Relaxed structures from a DFT study of H at the Σ5 (001) twist grain boundary in fcc Cu

They can include metastable forms and reference structures, such as a clean host or a free molecule. Learned potentials proposed many of the starting structures, and made any amorphous part.

A periodic cell (Cu150H), relaxed in r2SCAN with the first 20 atoms held:
151
Lattice="5.6536 5.6536 0 -5.6536 5.6536 0 -2.8221 -0.5261 27.4167" pbc="T T T"
Cu 0.778 2.521 0.184
Cu -0.217 4.824 0.183
Cu -3.695 6.005 0.18
Cu 1.959 6.004 0.18
Cu -1.391 6.999 0.187
Cu 4.263 6.999 0.187
Cu 0.778 8.175 0.184
Cu -0.217 10.479 0.183
Cu -1.39 2.632 25.441
Cu -3.695 3.625 25.447
Cu -5.87 4.803 25.442
Cu -0.216 4.804 25.442
Cu -4.876 7.107 25.445
Cu 0.778 7.106 25.445
Cu -1.39 8.286 25.441
Cu -3.695 9.279 25.447
Cu -2.543 0.307 25.665
Cu -2.543 5.96 25.665
Cu -5.37 3.142 27.379
Cu 0.284 3.142 27.379
Cu -0.875 3.118 1.92
Cu -4.217 4.23 1.917
Cu 1.437 4.229 1.917
Cu -1.99 5.346 1.918
Cu 3.664 5.346 1.919
Cu -3.102 7.655 1.92
Cu 2.552 7.655 1.92
Cu -0.875 8.772 1.92
Cu 0.283 0.847 1.982
Cu 0.283 6.501 1.981
Cu -1.422 1.413 3.722
Cu 0.847 2.553 3.721
Cu -2.546 3.675 3.731
Cu 3.108 3.675 3.731
Cu -0.285 4.798 3.72
Cu -3.669 5.935 3.722
Cu 1.985 5.935 3.721
Cu -1.423 7.067 3.721
Cu 0.846 8.206 3.721
Cu -0.285 10.451 3.72
Cu 0.279 0.848 5.503
Cu -0.85 3.11 5.513
Cu -4.243 4.243 5.514
Cu 1.41 4.244 5.513
Cu -1.979 5.37 5.513
Cu 3.675 5.37 5.514
Cu 0.279 6.501 5.502
Cu -3.113 7.633 5.512
Cu 2.54 7.634 5.512
Cu -0.85 8.763 5.513
Cu -1.415 1.413 7.297
Cu 0.844 2.546 7.297
Cu -2.546 3.676 7.299
Cu -0.285 4.808 7.306
Cu -3.68 5.939 7.297
Cu 1.973 5.939 7.296
Cu -1.416 7.065 7.296
Cu 0.843 8.199 7.297
Cu -2.547 9.33 7.3
Cu -0.285 10.462 7.307
Cu -0.852 3.104 9.089
Cu -4.237 4.241 9.088
Cu 1.416 4.243 9.089
Cu -1.99 5.374 9.089
Cu 3.663 5.376 9.088
Cu -5.373 6.512 9.089
Cu 0.279 6.511 9.091
Cu -3.113 7.635 9.079
Cu 2.54 7.634 9.079
Cu -0.853 8.757 9.088
Cu -5.942 4.809 10.825
Cu -0.289 4.809 10.832
Cu -1.44 1.429 10.892
Cu 0.87 2.538 10.89
Cu -2.558 3.653 10.889
Cu -3.668 5.961 10.892
Cu 1.984 5.965 10.891
Cu -1.444 7.08 10.892
Cu 0.866 8.189 10.891
Cu -2.559 9.31 10.89
Cu -0.781 3.132 12.631
Cu -4.272 4.307 12.622
Cu 1.39 4.314 12.629
Cu -1.969 5.303 12.634
Cu 3.693 5.31 12.627
Cu -5.44 6.481 12.626
Cu 0.208 6.487 12.632
Cu -0.788 8.792 12.625
Cu -3.113 1.986 12.844
Cu -3.113 7.641 12.844
Cu -0.286 4.819 14.525
Cu -5.939 4.822 14.567
Cu -1.452 2.475 14.783
Cu -3.603 3.688 14.782
Cu 2.065 3.66 14.78
Cu -2.629 5.993 14.783
Cu 3.037 5.964 14.784
Cu -4.799 7.157 14.781
Cu 0.88 7.176 14.777
Cu -1.425 8.147 14.786
H -0.284 4.826 16.412
Cu -0.846 0.837 16.531
Cu 0.28 3.112 16.538
Cu -1.997 4.261 16.54
Cu -4.271 5.388 16.53
Cu 1.428 5.389 16.537
Cu -0.846 6.538 16.539
Cu 0.279 8.813 16.53
Cu -1.952 9.917 16.532
Cu -3.112 1.998 16.593
Cu -3.112 7.652 16.594
Cu -1.417 2.553 18.347
Cu -3.678 3.708 18.342
Cu 1.988 3.691 18.347
Cu -5.936 4.825 18.347
Cu 3.109 5.942 18.34
Cu -2.557 5.959 18.346
Cu -4.822 7.086 18.342
Cu 0.848 7.099 18.348
Cu -1.4 8.22 18.342
Cu -0.282 4.825 18.368
Cu -0.853 0.865 20.132
Cu -3.112 1.998 20.125
Cu -5.367 3.134 20.141
Cu 0.282 3.127 20.136
Cu -1.98 4.26 20.126
Cu -4.245 5.393 20.132
Cu 1.415 5.389 20.126
Cu -0.849 6.525 20.127
Cu -3.112 7.652 20.124
Cu -1.974 9.91 20.131
Cu -2.547 0.301 21.906
Cu -1.422 2.563 21.916
Cu -3.665 3.696 21.916
Cu -5.937 4.833 21.921
Cu -0.283 4.833 21.915
Cu -2.545 5.957 21.905
Cu -4.806 7.081 21.916
Cu 0.849 7.079 21.915
Cu -1.421 8.215 21.916
Cu -3.667 9.348 21.915
Cu -3.101 1.974 23.712
Cu -5.369 3.129 23.65
Cu 0.284 3.13 23.65
Cu -1.989 4.285 23.712
Cu -4.214 5.401 23.714
Cu 1.438 5.4 23.714
Cu -6.527 6.512 23.712
Cu -0.873 6.512 23.711
Cu -3.101 7.628 23.712
Cu -1.99 9.937 23.712

A periodic cell (Cu150H), relaxed in r2SCAN with the first 20 atoms held:
151
Lattice="5.6536 5.6536 0 -5.6536 5.6536 0 -2.8221 -0.5261 27.4167" pbc="T T T"
Cu 0.778 2.521 0.184
Cu -0.217 4.824 0.183
Cu -3.695 6.005 0.18
Cu 1.959 6.004 0.18
Cu -1.391 6.999 0.187
Cu 4.263 6.999 0.187
Cu 0.778 8.175 0.184
Cu -0.217 10.479 0.183
Cu -1.39 2.632 25.441
Cu -3.695 3.625 25.447
Cu -5.87 4.803 25.442
Cu -0.216 4.804 25.442
Cu -4.876 7.107 25.445
Cu 0.778 7.106 25.445
Cu -1.39 8.286 25.441
Cu -3.695 9.279 25.447
Cu -2.543 0.307 25.665
Cu -2.543 5.96 25.665
Cu -5.37 3.142 27.379
Cu 0.284 3.142 27.379
Cu -0.874 3.118 1.921
Cu -4.216 4.23 1.919
Cu 1.437 4.229 1.918
Cu -1.989 5.345 1.919
Cu 3.664 5.345 1.919
Cu -3.102 7.655 1.92
Cu 2.552 7.655 1.921
Cu -0.875 8.772 1.921
Cu 0.283 0.847 1.982
Cu 0.283 6.5 1.982
Cu -1.422 1.412 3.722
Cu 0.847 2.552 3.722
Cu -2.545 3.675 3.732
Cu 3.107 3.674 3.732
Cu -0.285 4.797 3.722
Cu -3.668 5.935 3.723
Cu 1.984 5.934 3.722
Cu -1.423 7.067 3.722
Cu 0.846 8.207 3.722
Cu -0.285 10.451 3.722
Cu 0.28 0.847 5.505
Cu -0.849 3.107 5.515
Cu -4.241 4.245 5.515
Cu 1.41 4.243 5.515
Cu -1.979 5.37 5.516
Cu 3.672 5.368 5.516
Cu 0.278 6.503 5.505
Cu -3.113 7.633 5.515
Cu 2.54 7.633 5.509
Cu -0.85 8.763 5.515
Cu -1.421 1.408 7.297
Cu 0.841 2.544 7.303
Cu -2.543 3.671 7.3
Cu -0.285 4.808 7.305
Cu -3.678 5.936 7.302
Cu 1.97 5.943 7.298
Cu -1.413 7.068 7.303
Cu 0.849 8.203 7.297
Cu -2.548 9.332 7.305
Cu -0.285 10.461 7.304
Cu -0.854 3.096 9.094
Cu -4.23 4.241 9.093
Cu 1.406 4.253 9.088
Cu -1.98 5.362 9.087
Cu 3.657 5.374 9.094
Cu -5.387 6.501 9.088
Cu 0.281 6.518 9.095
Cu -3.113 7.634 9.067
Cu 2.54 7.634 9.087
Cu -0.839 8.767 9.087
Cu -5.942 4.808 10.846
Cu -0.289 4.808 10.845
Cu -1.448 1.42 10.91
Cu 0.828 2.547 10.9
Cu -2.553 3.649 10.908
Cu -3.68 5.924 10.9
Cu 1.979 5.967 10.908
Cu -1.402 7.07 10.901
Cu 0.874 8.196 10.908
Cu -2.547 9.347 10.899
H -3.114 7.635 11.03
Cu -0.78 3.121 12.657
Cu -4.254 4.317 12.655
Cu 1.37 4.33 12.658
Cu -1.949 5.286 12.663
Cu 3.675 5.299 12.661
Cu -5.465 6.469 12.663
Cu 0.207 6.496 12.658
Cu -0.761 8.802 12.662
Cu -3.113 1.987 12.877
Cu -3.113 7.643 12.916
Cu -5.94 4.821 14.598
Cu -0.286 4.822 14.597
Cu -1.442 2.502 14.819
Cu -3.614 3.671 14.816
Cu 2.047 3.679 14.809
Cu -2.615 5.974 14.81
Cu 3.047 5.982 14.817
Cu -4.791 7.157 14.807
Cu 0.868 7.15 14.813
Cu -1.436 8.148 14.813
Cu -0.838 0.846 16.546
Cu 0.272 3.155 16.547
Cu -1.959 4.271 16.548
Cu -4.268 5.382 16.546
Cu 1.389 5.38 16.545
Cu -0.84 6.496 16.547
Cu 0.27 8.805 16.546
Cu -1.956 9.923 16.548
Cu -3.113 1.999 16.612
Cu -3.113 7.652 16.605
Cu -1.406 2.566 18.344
Cu -3.679 3.701 18.344
Cu 1.977 3.701 18.343
Cu -2.546 5.949 18.341
Cu 3.109 5.949 18.342
Cu -4.815 7.088 18.343
Cu 0.837 7.086 18.344
Cu -1.408 8.218 18.343
Cu -5.937 4.825 18.353
Cu -0.283 4.825 18.353
Cu -0.85 0.87 20.129
Cu -3.112 1.998 20.12
Cu -5.371 3.129 20.138
Cu 0.283 3.13 20.139
Cu -1.979 4.259 20.128
Cu -4.241 5.391 20.129
Cu 1.413 5.39 20.128
Cu -0.851 6.523 20.13
Cu -3.112 7.652 20.12
Cu -1.978 9.912 20.129
Cu -2.546 0.303 21.905
Cu -1.422 2.563 21.915
Cu -3.667 3.694 21.914
Cu -5.937 4.833 21.916
Cu -0.283 4.833 21.915
Cu -2.546 5.957 21.905
Cu -4.805 7.08 21.915
Cu 0.848 7.079 21.914
Cu -1.423 8.216 21.915
Cu -3.667 9.348 21.915
Cu -5.37 3.129 23.649
Cu 0.284 3.129 23.65
Cu -3.101 1.974 23.712
Cu -1.989 4.284 23.711
Cu -4.215 5.4 23.713
Cu 1.439 5.4 23.713
Cu -6.527 6.512 23.71
Cu -0.873 6.512 23.71
Cu -3.101 7.627 23.713
Cu -1.989 9.938 23.712

A periodic cell (Cu150H), relaxed in r2SCAN with the first 20 atoms held:
151
Lattice="5.6536 5.6536 0 -5.6536 5.6536 0 -2.8221 -0.5261 27.4167" pbc="T T T"
Cu 0.778 2.521 0.184
Cu -0.217 4.824 0.183
Cu -3.695 6.005 0.18
Cu 1.959 6.004 0.18
Cu -1.391 6.999 0.187
Cu 4.263 6.999 0.187
Cu 0.778 8.175 0.184
Cu -0.217 10.479 0.183
Cu -1.39 2.632 25.441
Cu -3.695 3.625 25.447
Cu -5.87 4.803 25.442
Cu -0.216 4.804 25.442
Cu -4.876 7.107 25.445
Cu 0.778 7.106 25.445
Cu -1.39 8.286 25.441
Cu -3.695 9.279 25.447
Cu -2.543 0.307 25.665
Cu -2.543 5.96 25.665
Cu -5.37 3.142 27.379
Cu 0.284 3.142 27.379
Cu -0.875 3.127 1.92
Cu -4.217 4.238 1.917
Cu 1.437 4.238 1.919
Cu -1.99 5.354 1.92
Cu 3.664 5.355 1.92
Cu -3.102 7.664 1.92
Cu 2.552 7.664 1.918
Cu -0.875 8.781 1.92
Cu 0.283 0.855 1.983
Cu 0.283 6.509 1.982
Cu -1.423 1.432 3.722
Cu 0.846 2.569 3.721
Cu -2.547 3.692 3.731
Cu 3.107 3.692 3.731
Cu -0.286 4.814 3.722
Cu -3.669 5.952 3.722
Cu 1.984 5.953 3.722
Cu -1.423 7.084 3.722
Cu 0.846 8.222 3.721
Cu -0.285 10.466 3.721
Cu 0.278 0.872 5.502
Cu -0.851 3.136 5.515
Cu -4.244 4.269 5.515
Cu 1.411 4.268 5.513
Cu -1.979 5.395 5.515
Cu 3.674 5.395 5.512
Cu 0.278 6.526 5.503
Cu -3.115 7.658 5.511
Cu 2.54 7.659 5.514
Cu -0.85 8.787 5.514
Cu -1.416 1.445 7.296
Cu 0.84 2.581 7.295
Cu -2.547 3.711 7.3
Cu -0.284 4.844 7.309
Cu -3.683 5.975 7.295
Cu 1.976 5.969 7.294
Cu -1.417 7.097 7.301
Cu 0.842 8.232 7.296
Cu -2.543 9.359 7.297
Cu -0.288 10.495 7.305
Cu -3.112 2.018 9.074
Cu -0.855 3.15 9.091
Cu -4.246 4.29 9.083
Cu 1.421 4.276 9.084
Cu -1.997 5.42 9.092
Cu 3.665 5.408 9.09
Cu -5.378 6.556 9.09
Cu 0.289 6.551 9.09
Cu -3.119 7.678 9.077
Cu -0.851 8.796 9.095
Cu -5.943 4.863 10.845
Cu -0.278 4.859 10.829
Cu -1.447 1.473 10.883
Cu 0.853 2.598 10.901
Cu -2.541 3.738 10.88
Cu -3.687 6.044 10.897
Cu 1.992 5.978 10.89
Cu -1.434 7.124 10.89
Cu 0.851 8.225 10.889
Cu -2.558 9.334 10.899
H -3.66 3.163 12.027
Cu -0.789 3.222 12.647
Cu 3.703 5.313 12.644
Cu -1.94 5.406 12.625
Cu 0.218 6.512 12.648
Cu -0.795 8.819 12.649
Cu 1.403 4.355 12.657
Cu -4.3 4.528 12.748
Cu -5.522 6.598 12.665
Cu -3.055 1.892 12.935
Cu -3.139 7.661 12.867
Cu -5.962 4.796 14.617
Cu -0.29 4.807 14.59
Cu -1.405 2.452 14.799
Cu -3.618 3.616 14.832
Cu 2.035 3.633 14.81
Cu -2.62 5.918 14.806
Cu 3.04 5.932 14.82
Cu -4.766 7.093 14.827
Cu 0.864 7.1 14.83
Cu -1.437 8.101 14.794
Cu 0.277 3.114 16.544
Cu -1.949 4.228 16.542
Cu -0.847 6.461 16.549
Cu 0.264 8.766 16.548
Cu -1.962 9.884 16.546
Cu -0.837 0.808 16.556
Cu -3.102 1.961 16.606
Cu -4.264 5.338 16.556
Cu 1.386 5.341 16.554
Cu -3.104 7.614 16.607
Cu -1.403 2.536 18.345
Cu -3.675 3.667 18.343
Cu 1.977 3.668 18.347
Cu -2.543 5.915 18.344
Cu 3.109 5.918 18.344
Cu -4.811 7.057 18.345
Cu 0.839 7.058 18.341
Cu -1.408 8.189 18.348
Cu -5.936 4.791 18.355
Cu -0.282 4.793 18.355
Cu -0.849 0.846 20.129
Cu -3.111 1.975 20.12
Cu -5.369 3.105 20.141
Cu 0.284 3.106 20.14
Cu -1.977 4.234 20.131
Cu -4.24 5.366 20.129
Cu 1.413 5.367 20.129
Cu -0.849 6.499 20.129
Cu -3.111 7.627 20.122
Cu -1.977 9.89 20.13
Cu -2.545 0.287 21.905
Cu -1.422 2.546 21.916
Cu -3.666 3.678 21.916
Cu -5.936 4.817 21.916
Cu -0.282 4.818 21.916
Cu -2.545 5.941 21.905
Cu -4.804 7.063 21.915
Cu 0.85 7.064 21.915
Cu -1.422 8.2 21.915
Cu -3.666 9.332 21.914
Cu -5.369 3.121 23.65
Cu 0.284 3.121 23.65
Cu -3.101 1.965 23.714
Cu -1.989 4.276 23.711
Cu -4.214 5.392 23.713
Cu 1.439 5.392 23.713
Cu -6.526 6.504 23.711
Cu -0.873 6.504 23.711
Cu -3.1 7.619 23.714
Cu -1.989 9.93 23.71

A periodic cell (Cu150H), relaxed in r2SCAN with the first 20 atoms held:
151
Lattice="5.6536 5.6536 0 -5.6536 5.6536 0 -2.8221 -0.5261 27.4167" pbc="T T T"
Cu 0.778 2.521 0.184
Cu -0.217 4.824 0.183
Cu -3.695 6.005 0.18
Cu 1.959 6.004 0.18
Cu -1.391 6.999 0.187
Cu 4.263 6.999 0.187
Cu 0.778 8.175 0.184
Cu -0.217 10.479 0.183
Cu -1.39 2.632 25.441
Cu -3.695 3.625 25.447
Cu -5.87 4.803 25.442
Cu -0.216 4.804 25.442
Cu -4.876 7.107 25.445
Cu 0.778 7.106 25.445
Cu -1.39 8.286 25.441
Cu -3.695 9.279 25.447
Cu -2.543 0.307 25.665
Cu -2.543 5.96 25.665
Cu -5.37 3.142 27.379
Cu 0.284 3.142 27.379
Cu -0.877 3.119 1.92
Cu -4.218 4.23 1.919
Cu 1.435 4.23 1.918
Cu -1.992 5.346 1.919
Cu 3.662 5.346 1.919
Cu -3.103 7.656 1.921
Cu 2.55 7.656 1.921
Cu -0.876 8.773 1.92
Cu 0.281 0.847 1.983
Cu 0.282 6.501 1.983
Cu -1.426 1.414 3.723
Cu 0.843 2.554 3.722
Cu -2.549 3.676 3.732
Cu 3.104 3.676 3.732
Cu -0.289 4.798 3.721
Cu -3.672 5.937 3.723
Cu 1.981 5.936 3.723
Cu -1.426 7.069 3.723
Cu 0.843 8.207 3.722
Cu -0.289 10.453 3.721
Cu 0.274 0.849 5.504
Cu -0.855 3.111 5.514
Cu -4.249 4.246 5.515
Cu 1.405 4.245 5.515
Cu -1.984 5.372 5.516
Cu 3.67 5.371 5.515
Cu 0.274 6.503 5.504
Cu -3.119 7.635 5.513
Cu 2.535 7.636 5.513
Cu -0.855 8.766 5.514
Cu -1.423 1.415 7.298
Cu 0.837 2.548 7.298
Cu -2.553 3.679 7.301
Cu -0.292 4.81 7.308
Cu -3.688 5.942 7.3
Cu 1.967 5.941 7.298
Cu -1.423 7.069 7.299
Cu 0.836 8.203 7.297
Cu -2.552 9.332 7.3
Cu -0.291 10.465 7.31
Cu -0.862 3.106 9.091
Cu -4.246 4.246 9.093
Cu 1.409 4.244 9.088
Cu -1.999 5.379 9.092
Cu 3.655 5.378 9.09
Cu -5.383 6.516 9.093
Cu 0.273 6.513 9.09
Cu -3.122 7.637 9.082
Cu 2.529 7.638 9.079
Cu -0.86 8.761 9.091
Cu -5.954 4.814 10.835
Cu -0.293 4.811 10.828
Cu -1.461 1.431 10.89
Cu 0.856 2.544 10.896
Cu -2.567 3.66 10.893
Cu -3.68 5.972 10.901
Cu 1.973 5.964 10.896
Cu -1.448 7.083 10.893
Cu 0.858 8.189 10.891
Cu -2.569 9.312 10.889
Cu -0.803 3.144 12.635
Cu -4.279 4.299 12.61
Cu 1.371 4.312 12.635
Cu -1.962 5.314 12.625
Cu 3.671 5.303 12.637
Cu -5.473 6.503 12.621
Cu 0.204 6.489 12.641
Cu -0.798 8.789 12.628
Cu -3.11 7.655 12.847
Cu -3.121 1.983 12.857
Cu -5.995 4.808 14.573
Cu -0.279 4.816 14.581
H -4.271 5.283 14.713
Cu -1.424 2.486 14.802
Cu -3.587 3.648 14.788
Cu 2.062 3.679 14.794
Cu -2.561 5.988 14.811
Cu 3.045 5.98 14.805
Cu 0.87 7.142 14.803
Cu -4.777 7.172 14.788
Cu -1.427 8.148 14.803
Cu 0.29 3.147 16.539
Cu -1.934 4.253 16.549
Cu -4.257 5.377 16.549
Cu 1.395 5.376 16.541
Cu -0.831 6.49 16.548
Cu -1.948 9.926 16.545
Cu -0.842 0.852 16.552
Cu -3.11 1.997 16.603
Cu -3.098 7.663 16.607
Cu 0.269 8.784 16.554
Cu -1.399 2.562 18.346
Cu -3.672 3.697 18.34
Cu 1.984 3.702 18.345
Cu -5.93 4.823 18.348
Cu -2.538 5.943 18.334
Cu 3.112 5.948 18.343
Cu -4.807 7.083 18.338
Cu 0.844 7.08 18.346
Cu -1.402 8.217 18.349
Cu -0.272 4.819 18.354
Cu -0.845 0.867 20.129
Cu -3.108 1.997 20.119
Cu -5.365 3.127 20.139
Cu 0.291 3.125 20.138
Cu -1.973 4.257 20.128
Cu -4.236 5.388 20.128
Cu 1.418 5.388 20.133
Cu -0.848 6.518 20.128
Cu -3.107 7.648 20.119
Cu -1.972 9.912 20.129
Cu -2.542 0.303 21.905
Cu -1.419 2.561 21.914
Cu -3.663 3.693 21.914
Cu -5.933 4.831 21.916
Cu -0.28 4.83 21.915
Cu -2.543 5.954 21.905
Cu -4.801 7.078 21.915
Cu 0.852 7.078 21.914
Cu -1.419 8.215 21.914
Cu -3.662 9.346 21.915
Cu -5.368 3.128 23.65
Cu 0.286 3.128 23.649
Cu -3.099 1.973 23.712
Cu -1.988 4.284 23.711
Cu -4.213 5.399 23.714
Cu 1.441 5.399 23.713
Cu -6.525 6.511 23.711
Cu -0.871 6.511 23.709
Cu -3.099 7.627 23.713
Cu -1.987 9.937 23.711

A periodic cell (Cu150H), relaxed in r2SCAN with the first 20 atoms held:
151
Lattice="5.6536 5.6536 0 -5.6536 5.6536 0 -2.8221 -0.5261 27.4167" pbc="T T T"
Cu 0.778 2.521 0.184
Cu -0.217 4.824 0.183
Cu -3.695 6.005 0.18
Cu 1.959 6.004 0.18
Cu -1.391 6.999 0.187
Cu 4.263 6.999 0.187
Cu 0.778 8.175 0.184
Cu -0.217 10.479 0.183
Cu -1.39 2.632 25.441
Cu -3.695 3.625 25.447
Cu -5.87 4.803 25.442
Cu -0.216 4.804 25.442
Cu -4.876 7.107 25.445
Cu 0.778 7.106 25.445
Cu -1.39 8.286 25.441
Cu -3.695 9.279 25.447
Cu -2.543 0.307 25.665
Cu -2.543 5.96 25.665
Cu -5.37 3.142 27.379
Cu 0.284 3.142 27.379
Cu -0.873 3.116 1.922
Cu -4.215 4.228 1.918
Cu 1.438 4.228 1.918
Cu -1.988 5.344 1.919
Cu 3.665 5.344 1.919
Cu -3.1 7.654 1.92
Cu 2.553 7.653 1.921
Cu -0.873 8.77 1.921
Cu 0.284 0.845 1.982
Cu 0.284 6.498 1.983
Cu -1.42 1.409 3.723
Cu 0.848 2.548 3.722
Cu -2.544 3.671 3.732
Cu 3.109 3.671 3.733
Cu -0.283 4.794 3.722
Cu -3.667 5.932 3.722
Cu 1.987 5.931 3.723
Cu -1.42 7.064 3.723
Cu 0.849 8.203 3.723
Cu -0.283 10.447 3.721
Cu 0.282 0.842 5.504
Cu -0.847 3.104 5.516
Cu -4.24 4.239 5.515
Cu 1.412 4.238 5.515
Cu -1.976 5.365 5.515
Cu 3.678 5.363 5.516
Cu 0.282 6.497 5.505
Cu -3.111 7.627 5.514
Cu 2.545 7.628 5.514
Cu -0.847 8.758 5.516
Cu -1.41 1.402 7.299
Cu 0.847 2.538 7.299
Cu -2.542 3.67 7.301
Cu -0.283 4.802 7.31
Cu -3.676 5.932 7.299
Cu 1.977 5.932 7.295
Cu -1.412 7.059 7.298
Cu 0.85 8.195 7.3
Cu -2.545 9.321 7.301
Cu -0.28 10.455 7.309
Cu -0.848 3.094 9.087
Cu -4.23 4.234 9.098
Cu 1.419 4.236 9.09
Cu -1.985 5.368 9.096
Cu 3.664 5.364 9.089
Cu -5.369 6.5 9.099
Cu 0.289 6.505 9.088
Cu -3.111 7.625 9.087
Cu 2.548 7.622 9.079
Cu -0.849 8.751 9.085
Cu -5.951 4.791 10.832
Cu -0.285 4.804 10.835
Cu -1.435 1.407 10.901
Cu 0.861 2.538 10.887
Cu -2.54 3.629 10.889
Cu -3.663 5.953 10.892
Cu 1.991 5.953 10.896
Cu -1.418 7.081 10.885
Cu 0.878 8.181 10.891
Cu -2.559 9.297 10.895
Cu -0.77 3.119 12.643
Cu -4.277 4.26 12.63
Cu 1.386 4.307 12.636
Cu 0.224 6.478 12.637
Cu -0.779 8.774 12.643
Cu -1.934 5.28 12.654
Cu 3.687 5.286 12.651
H -3.56 5.965 12.744
Cu -5.461 6.473 12.654
Cu -3.107 1.978 12.863
Cu -3.1 7.695 12.873
Cu -5.953 4.817 14.598
Cu -0.281 4.826 14.586
Cu -1.448 2.513 14.809
Cu -3.618 3.669 14.819
Cu 2.047 3.689 14.807
Cu -2.601 5.987 14.827
Cu 3.041 5.989 14.805
Cu -4.807 7.181 14.82
Cu 0.86 7.158 14.799
Cu -1.439 8.164 14.817
Cu -0.847 0.853 16.543
Cu -1.962 4.277 16.545
Cu -4.275 5.389 16.538
Cu 1.387 5.39 16.541
Cu -0.838 6.505 16.546
Cu 0.269 8.81 16.547
Cu -3.115 2 16.61
Cu 0.267 3.17 16.55
Cu -3.118 7.661 16.603
Cu -1.962 9.931 16.551
Cu -1.41 2.573 18.342
Cu -3.682 3.708 18.342
Cu 1.973 3.708 18.343
Cu -2.549 5.955 18.34
Cu 3.106 5.954 18.345
Cu -4.82 7.094 18.342
Cu 0.836 7.091 18.345
Cu -1.41 8.224 18.342
Cu -5.939 4.832 18.351
Cu -0.287 4.834 18.354
Cu -0.852 0.874 20.129
Cu -3.114 2.004 20.119
Cu -5.373 3.134 20.137
Cu 0.28 3.134 20.139
Cu -1.981 4.264 20.127
Cu -4.244 5.396 20.127
Cu 1.41 5.394 20.128
Cu -0.854 6.528 20.13
Cu -3.115 7.656 20.118
Cu -1.979 9.917 20.128
Cu -2.548 0.306 21.904
Cu -1.424 2.566 21.914
Cu -3.668 3.698 21.913
Cu -5.938 4.836 21.915
Cu -0.285 4.836 21.915
Cu -2.548 5.96 21.904
Cu -4.806 7.083 21.914
Cu 0.848 7.083 21.913
Cu -1.425 8.22 21.915
Cu -3.668 9.351 21.914
Cu -5.37 3.13 23.649
Cu 0.283 3.131 23.649
Cu -3.102 1.976 23.712
Cu -1.991 4.286 23.711
Cu -4.216 5.402 23.713
Cu 1.438 5.401 23.712
Cu -6.528 6.514 23.71
Cu -0.874 6.513 23.71
Cu -3.102 7.629 23.712
Cu -1.99 9.94 23.712
